Relaxed structures: F-43m InP(100) on F-43m GaAs(100)

2 cells of InP(100) on 2 of GaAs(100), with [001] along [001]; the film is strained by −4.0% and −4.0% in the plane and +4.5% along its normal. The learned potential PET-MAD placed the film on the substrate, for up to three pairs of terminations. DFT then relaxed up to 6 Å on each side of the interface, with the rest of the substrate held and the rest of the film rigid, and the same atoms of each slab alone.

The interface (16 As, 16 Ga, 16 In and 16 P atoms), relaxed in r2SCAN+rVV10:
64
Lattice="3.9949 3.9949 0 -3.9949 3.9949 0 0 0 61.44" pbc="T T F"
As 0.002 5.972 6.836
Ga -1.498 5.989 8.621
Ga 1.494 5.989 8.628
As -1.999 3.994 9.947
As 1.998 3.991 9.949
Ga 0 0.022 11.38
Ga -0.001 3.974 11.38
As 0 1.998 12.795
As 0 5.992 12.795
Ga -1.998 1.998 14.208
Ga 1.998 1.998 14.208
As -1.998 3.995 15.62
As 1.997 3.995 15.62
Ga 0 0 17.032
Ga 0 3.995 17.032
As 0 1.998 18.445
As 0 5.992 18.445
Ga -1.998 1.998 19.857
Ga 1.998 1.998 19.857
As -1.998 3.995 21.27
As 1.997 3.995 21.27
Ga 0 0 22.682
Ga 0 3.995 22.682
As -0.001 1.997 24.082
As -0.001 5.992 24.096
Ga -1.989 2.001 25.502
Ga 1.985 2.002 25.5
As -2.003 3.998 26.909
As 1.992 3.997 26.909
Ga -0.006 4.044 28.316
Ga -0.007 7.95 28.316
As -0.003 2.001 29.668
P -0.006 5.996 29.666
In -1.966 5.998 31.261
In 1.958 5.997 31.261
P -2.004 3.999 32.796
P 1.991 4 32.796
In -0.007 0.013 34.332
In -0.006 3.998 34.332
P -0.005 2.005 35.864
P -0.005 6 35.864
In -2.003 2.005 37.402
In 1.992 2.005 37.402
P -2.003 4.003 38.94
P 1.992 4.003 38.94
In -0.005 0.008 40.478
In -0.005 4.003 40.478
P -0.005 2.005 42.016
P -0.005 6 42.016
In -2.003 2.005 43.554
In 1.992 2.005 43.554
P -2.003 4.003 45.091
P 1.992 4.003 45.091
In -0.005 0.008 46.629
In -0.005 4.003 46.629
P -0.005 2.005 48.167
P -0.005 6 48.167
In 2.008 2.008 49.704
In 1.975 6.006 49.708
P -2.006 4.008 51.265
P 1.996 4.004 51.26
In -0.005 0.422 52.765
In -0.004 3.595 52.758
P -0.026 2.012 54.604

The strained slab of F-43m InP(100) alone (16 In and 16 P atoms), relaxed in r2SCAN+rVV10:
32
Lattice="3.9949 3.9949 0 -3.9949 3.9949 0 0 0 38.4" pbc="T T F"
P -0.004 5.944 6.604
In -1.585 6.009 8.448
In 1.573 6.01 8.451
P -2.008 4.011 9.962
P 1.996 4.009 9.961
In -0.006 0.019 11.517
In -0.006 3.991 11.511
P -0.005 2.005 13.049
P -0.005 6 13.049
In -2.003 2.005 14.587
In 1.992 2.005 14.587
P -2.003 4.003 16.125
P 1.992 4.003 16.125
In -0.005 0.008 17.663
In -0.005 4.003 17.663
P -0.005 2.005 19.201
P -0.005 6 19.201
In -2.003 2.005 20.739
In 1.992 2.005 20.739
P -2.003 4.003 22.276
P 1.992 4.003 22.276
In -0.005 0.008 23.814
In -0.005 4.003 23.814
P -0.005 2.005 25.352
P -0.005 6 25.352
In 2.008 2.008 26.889
In 1.975 6.006 26.893
P -2.006 4.008 28.45
P 1.996 4.004 28.445
In -0.004 3.595 29.943
In -0.005 0.422 29.951
P -0.026 2.012 31.79

The interface (16 As, 16 Ga, 16 In and 16 P atoms), relaxed in r2SCAN+rVV10:
64
Lattice="3.9949 3.9949 0 -3.9949 3.9949 0 0 0 60.48" pbc="T T F"
Ga -3.994 3.994 7.096
As -0.006 2.286 7.191
As -0.003 5.702 7.19
Ga 1.994 1.995 8.698
Ga 1.993 5.991 8.697
As -2 3.992 10.146
As 1.999 3.991 10.145
Ga 0 0 11.553
Ga 0 3.995 11.553
As 0 1.998 12.966
As 0 5.992 12.966
Ga -1.998 1.998 14.378
Ga 1.998 1.998 14.378
As -1.998 3.995 15.791
As 1.997 3.995 15.791
Ga 0 0 17.203
Ga 0 3.995 17.203
As 0 1.998 18.615
As 0 5.992 18.615
Ga -1.998 1.998 20.028
Ga 1.998 1.998 20.028
As -1.998 3.995 21.44
As 1.997 3.995 21.44
Ga 0 0.002 22.842
Ga 0 4.001 22.863
As -0.001 1.984 24.26
As -0.001 6.012 24.264
Ga -1.998 2.004 25.674
Ga 1.995 2.004 25.674
As -1.909 4.002 27.075
As 1.903 4.001 27.075
In -0.003 0.005 28.587
Ga -0.002 4.002 28.594
P -0.005 2.101 30.001
P -0.003 5.897 30.002
In -2.001 2.004 31.539
In 1.993 2.005 31.539
P -2.011 4.002 33.073
P 2.004 4.002 33.075
In -0.005 0.01 34.608
In -0.005 4.005 34.608
P -0.005 2.007 36.146
P -0.005 6.002 36.146
In -2.002 2.007 37.684
In 1.993 2.007 37.684
P -2.002 4.005 39.222
P 1.993 4.005 39.222
In -0.005 0.01 40.76
In -0.005 4.005 40.76
P -0.005 2.007 42.297
P -0.005 6.002 42.297
In -2.002 2.007 43.835
In 1.993 2.007 43.835
P -2.002 4.005 45.373
P 1.993 4.005 45.373
In -0.005 0.01 46.911
In -0.005 4.005 46.911
P -0.032 2.057 48.447
P 0.036 5.951 48.45
In -1.994 5.992 49.942
In -1.994 2.006 50.069
P -2.882 4.027 51.511
P 2.876 3.982 51.489
In 1.504 2.205 53.384

The strained slab of F-43m InP(100) alone (16 In and 16 P atoms), relaxed in r2SCAN+rVV10:
32
Lattice="3.9949 3.9949 0 -3.9949 3.9949 0 0 0 38.4" pbc="T T F"
In -0.005 0.01 7.29
P -0.005 2.374 7.601
P -0.005 5.635 7.601
In -2.003 2.006 9.221
In 1.992 2.006 9.221
P -2.011 4.004 10.769
P 2.001 4.004 10.768
In -0.005 0.01 12.303
In -0.005 4.005 12.303
P -0.005 2.007 13.84
P -0.005 6.002 13.84
In -2.002 2.007 15.378
In 1.993 2.007 15.378
P -2.002 4.005 16.916
P 1.993 4.005 16.916
In -0.005 0.01 18.454
In -0.005 4.005 18.454
P -0.005 2.007 19.992
P -0.005 6.002 19.992
In -2.002 2.007 21.53
In 1.993 2.007 21.53
P -2.002 4.005 23.067
P 1.993 4.005 23.067
In -0.005 0.01 24.605
In -0.005 4.005 24.605
P -0.032 2.057 26.141
P 0.036 5.951 26.144
In -1.994 5.992 27.636
In -1.994 2.006 27.763
P -2.882 4.027 29.206
P 2.876 3.982 29.183
In 1.504 2.205 31.078

The interface (16 As, 16 Ga, 16 In and 16 P atoms), relaxed in r2SCAN+rVV10:
64
Lattice="3.9949 3.9949 0 -3.9949 3.9949 0 0 0 60.48" pbc="T T F"
Ga -3.994 3.994 7.058
As -0.006 2.286 7.153
As -0.003 5.702 7.153
Ga 1.994 1.995 8.661
Ga 1.993 5.991 8.66
As -2 3.992 10.108
As 1.999 3.991 10.107
Ga 0 0 11.516
Ga 0 3.995 11.516
As 0 1.998 12.928
As 0 5.992 12.928
Ga -1.998 1.998 14.341
Ga 1.998 1.998 14.341
As -1.998 3.995 15.753
As 1.997 3.995 15.753
Ga 0 0 17.166
Ga 0 3.995 17.166
As 0 1.998 18.578
As 0 5.992 18.578
Ga -1.998 1.998 19.99
Ga 1.998 1.998 19.99
As -1.998 3.995 21.403
As 1.997 3.995 21.403
Ga 0 0 22.824
Ga 0 3.996 22.798
As 0 2.019 24.229
As 0 5.972 24.229
Ga -1.997 1.998 25.636
Ga 1.997 1.998 25.636
As -2.012 3.996 27.068
As 2.011 3.996 27.067
P -0.001 0.004 28.383
Ga 0 3.999 28.482
In 0 2.018 30.078
In 0 5.98 30.077
P -1.998 2.003 31.622
P 1.998 2.003 31.623
In -1.989 4.001 33.167
In 1.988 4.002 33.167
P 0 0.009 34.704
P 0 4.004 34.704
In 0 2.007 36.242
In 0 6.002 36.242
P -1.998 2.007 37.779
P 1.997 2.007 37.779
In -1.998 4.004 39.317
In 1.997 4.004 39.317
P 0 0.009 40.855
P 0 4.004 40.855
In 0 2.007 42.393
In 0 6.002 42.393
P -1.998 2.007 43.931
P 1.997 2.007 43.931
In -1.998 4.004 45.469
In 1.997 4.004 45.469
P 0 0.009 47.006
P 0 4.004 47.006
In 0.006 1.99 48.547
In 0.003 6.017 48.544
P -1.996 2.01 50.1
P 2.003 2.003 50.104
In -1.583 4.004 51.605
In 1.59 4.006 51.597
P 0.007 3.984 53.444
